Relaxed surfaces of Co3Ir (Amm2)

Miller indices refer to the conventional cell with roughly a = 8.2 Å, b = 7.7 Å, c = 4.4 Å. A slab's termination, or an adsorbate's site, needn't be the most stable one. Unless it was free, the lattice is the bulk crystal's, which may come from another functional.

A (100) slab (18 Co and 6 Ir atoms, net moment 38.8 μB), relaxed in r2SCAN with the first 12 atoms held:
24
Lattice="4.4356 0 0 2.2178 3.8612 0 0 0 28.7474" pbc="T T F"
Ir 4.399 0 5.896
Co 2.167 1.3 5.957
Co 4.385 2.561 5.957
Co 5.138 1.299 7.937
Co 2.92 2.562 7.937
Ir 2.904 0 8.015
Co 0.022 0 10.038
Co 2.159 1.336 10.038
Co 4.377 2.525 10.038
Ir 2.897 0 12.04
Co 5.135 1.3 12.081
Co 2.918 2.561 12.081
Ir 4.427 0 14.173
Co 2.18 1.302 14.205
Co 4.398 2.559 14.205
Co 5.143 1.301 16.25
Co 2.925 2.561 16.25
Ir 2.906 0 16.304
Co 0.023 0 18.345
Co 2.165 1.333 18.348
Co 4.383 2.528 18.348
Ir 2.925 0 20.31
Co 5.142 1.288 20.3
Co 2.924 2.573 20.3

A (100) slab with O added as an adsorbate (54 Co, 18 Ir and 1 O atoms, net moment 116.7 μB), relaxed in r2SCAN with the first 36 atoms held:
73
Lattice="6.6535 3.8612 0 -6.6535 3.8612 0 0 0 28.7474" pbc="T T F"
Ir -3.732 3.861 5.946
Ir 0.703 3.861 5.946
Ir 5.139 3.861 5.946
Co 0.702 1.288 5.959
Co -1.516 2.573 5.959
Co 2.92 2.573 5.959
Co -1.516 5.149 5.959
Co 2.92 5.149 5.959
Co 0.702 6.435 5.959
Co -2.274 1.333 7.91
Co 2.161 1.333 7.91
Co -0.056 2.529 7.91
Co -6.636 3.861 7.917
Co -2.201 3.861 7.917
Co 2.235 3.861 7.917
Co -0.056 5.194 7.91
Co -2.274 6.39 7.91
Co 2.161 6.39 7.91
Co 0.7 1.3 9.996
Co -1.518 2.561 9.996
Co 2.918 2.561 9.996
Ir -3.757 3.861 9.955
Ir 0.679 3.861 9.955
Ir 5.115 3.861 9.955
Co -1.518 5.161 9.996
Co 2.918 5.161 9.996
Co 0.7 6.422 9.996
Co 2.17 1.303 12.081
Co -0.047 2.558 12.081
Co 4.388 2.558 12.081
Ir -2.236 3.861 12.081
Ir 2.199 3.861 12.081
Ir 6.635 3.861 12.081
Co -0.047 5.164 12.081
Co 4.388 5.164 12.081
Co 2.17 6.419 12.081
Co 0.691 1.294 14.205
Co -1.526 2.559 14.189
Co 2.91 2.557 14.185
Ir -3.765 3.857 14.216
Ir 0.671 3.859 14.217
Ir 5.108 3.857 14.216
Co -1.527 5.154 14.22
Co 2.909 5.155 14.204
Co 0.689 6.42 14.19
Co -2.277 1.325 16.216
Co 2.157 1.334 16.212
Co -0.067 2.53 16.215
Co -2.206 3.846 16.2
Co 2.228 3.849 16.194
Co -0.064 5.19 16.221
Co -2.291 6.386 16.217
Co 2.144 6.388 16.213
Co 0.011 7.713 16.2
Ir -3.75 3.839 18.239
Ir 5.115 3.839 18.248
Co 0.696 1.287 18.28
Co 2.924 2.541 18.318
Co -1.517 2.555 18.312
Ir 0.685 3.859 18.25
Co -1.525 5.138 18.303
Co 2.915 5.142 18.273
Co 0.69 6.407 18.326
Ir -0.007 0.027 20.335
Co 2.145 1.312 20.258
Co -0.038 2.538 20.268
Ir 2.199 3.865 20.335
Co 4.381 5.165 20.26
Co 2.166 6.405 20.267
Co 4.383 2.602 20.374
Ir -2.303 3.799 20.404
Co -0.009 5.138 20.368
O -1.503 5.194 21.531

A (100) slab with O added as an adsorbate (54 Co, 18 Ir and 1 O atoms, net moment 116.6 μB), relaxed in r2SCAN with the first 36 atoms held:
73
Lattice="6.6535 3.8612 0 -6.6535 3.8612 0 0 0 28.7474" pbc="T T F"
Ir -2.255 3.861 5.896
Ir 2.181 3.861 5.896
Ir 6.617 3.861 5.896
Co 2.167 1.3 5.957
Co -0.051 2.561 5.957
Co 4.385 2.561 5.957
Co -0.051 5.161 5.957
Co 4.385 5.161 5.957
Co 2.167 6.423 5.957
Co 0.702 1.299 7.937
Co -1.516 2.562 7.937
Co 2.92 2.562 7.937
Co -1.516 5.161 7.937
Co 2.92 5.161 7.937
Co 0.702 6.423 7.937
Ir -3.749 3.861 8.015
Ir 0.687 3.861 8.015
Ir 5.122 3.861 8.015
Co -2.277 1.336 10.038
Co 2.159 1.336 10.038
Co -0.059 2.525 10.038
Co -6.631 3.861 10.038
Co -2.196 3.861 10.038
Co 2.24 3.861 10.038
Co -0.059 5.198 10.038
Co -2.277 6.386 10.038
Co 2.159 6.386 10.038
Ir -3.757 3.861 12.04
Ir 0.679 3.861 12.04
Ir 5.115 3.861 12.04
Co 0.7 1.3 12.081
Co -1.518 2.561 12.081
Co 2.918 2.561 12.081
Co -1.518 5.161 12.081
Co 2.918 5.161 12.081
Co 0.7 6.422 12.081
Co 2.179 1.298 14.22
Co -0.04 2.555 14.193
Co 4.393 2.554 14.19
Ir -2.229 3.859 14.167
Ir 2.207 3.857 14.167
Ir 6.646 3.86 14.166
Co -0.041 5.162 14.205
Co 4.395 5.161 14.204
Co 2.178 6.417 14.197
Co -1.505 2.554 16.24
Co -1.512 5.154 16.247
Co 2.922 5.154 16.242
Co 0.709 6.417 16.245
Co 0.707 1.292 16.255
Co 2.925 2.554 16.254
Ir -3.742 3.848 16.305
Ir 5.126 3.847 16.291
Ir 0.692 3.851 16.299
Co -2.281 1.345 18.296
Co -0.042 2.521 18.342
Co 2.234 3.844 18.341
Co -6.622 3.876 18.334
Co -2.204 3.86 18.341
Co -0.061 5.201 18.309
Co -2.292 6.385 18.335
Co 2.162 6.393 18.342
Co 2.17 1.319 18.355
Co -1.517 2.573 20.257
Ir 0.679 3.901 20.278
Ir 5.124 3.888 20.254
Co -1.5 5.166 20.261
Co 2.92 5.152 20.257
Co 0.678 6.429 20.261
Co 0.654 1.293 20.386
Co 2.942 2.62 20.386
Ir -3.699 3.797 20.367
O 2.158 1.343 21.513
